Relaxed point defects in AgCd2GaSe4 (I-42m)

Each is one defect in a periodic cell, named by the atoms that it adds and removes. Nearby atoms may have rearranged, and its site needn't be the most stable one. Unless it was free, the lattice is the bulk crystal's, which may come from another functional.

One Se vacancy (Ag8Cd16Ga8Se31), relaxed in r2SCAN+rVV10:
63
Lattice="-12.1054 0 0 0 -12.1054 0 18.158 18.158 11.5332" pbc="T T T"
Ga -9.088 -9.083 0.028
Ga -2.954 -9.091 0.04
Ga -3.024 -3.019 0.028
Ga -9.097 -2.949 0.04
Ag -0.009 -0.004 0.023
Ag 0.091 -6.037 0.063
Ag -6.043 0.096 0.063
Se -4.443 -7.692 1.342
Se -7.697 -4.438 1.342
Se 1.598 -7.737 1.446
Se -1.599 -4.43 1.378
Se -4.435 -1.594 1.378
Se -7.742 1.603 1.446
Se 1.638 -1.513 1.46
Se -1.518 1.643 1.46
Cd -3.015 -6.087 2.885
Cd 3.075 -6.089 2.928
Cd -6.093 -3.01 2.885
Cd 0.013 -3.01 2.911
Cd -3.015 0.019 2.911
Cd -6.095 3.081 2.928
Cd 2.77 0.287 3.161
Cd 0.282 2.776 3.161
Se 1.421 -4.655 4.425
Se -4.627 -4.622 4.416
Se 4.553 -1.34 4.359
Se -4.661 1.426 4.425
Se -1.345 4.558 4.359
Se -1.307 -1.302 4.454
Se 4.557 4.562 4.536
Ag 2.037 2.042 5.301
Ga 5.964 0.04 5.74
Ga 0.153 0.159 5.727
Ga 0.035 5.97 5.74
Ga 6.033 6.038 5.729
Ag -2.979 -2.973 5.783
Ag 3.036 -3.012 5.763
Ag -3.017 3.041 5.763
Se 4.421 1.507 6.917
Se 1.502 4.427 6.917
Se 10.741 1.453 7.118
Se 7.455 4.641 7.111
Se 10.749 7.427 7.097
Se 4.636 7.46 7.111
Se 1.448 10.747 7.118
Se 7.421 10.754 7.097
Cd 5.941 3.007 8.547
Cd 3.002 5.947 8.547
Cd 9.076 6.061 8.637
Cd 6.055 9.082 8.637
Cd 12.138 9.078 8.648
Cd 9.073 12.143 8.648
Cd 12.128 3.093 8.677
Cd 3.088 12.134 8.677
Se 4.435 4.441 10.187
Se 10.511 4.496 10.221
Se 13.789 7.645 10.168
Se 7.664 7.669 10.183
Se 4.491 10.517 10.221
Se 10.474 10.48 10.173
Se 13.725 13.73 10.204
Se 7.64 13.794 10.168
Ag 12.095 12.1 11.522
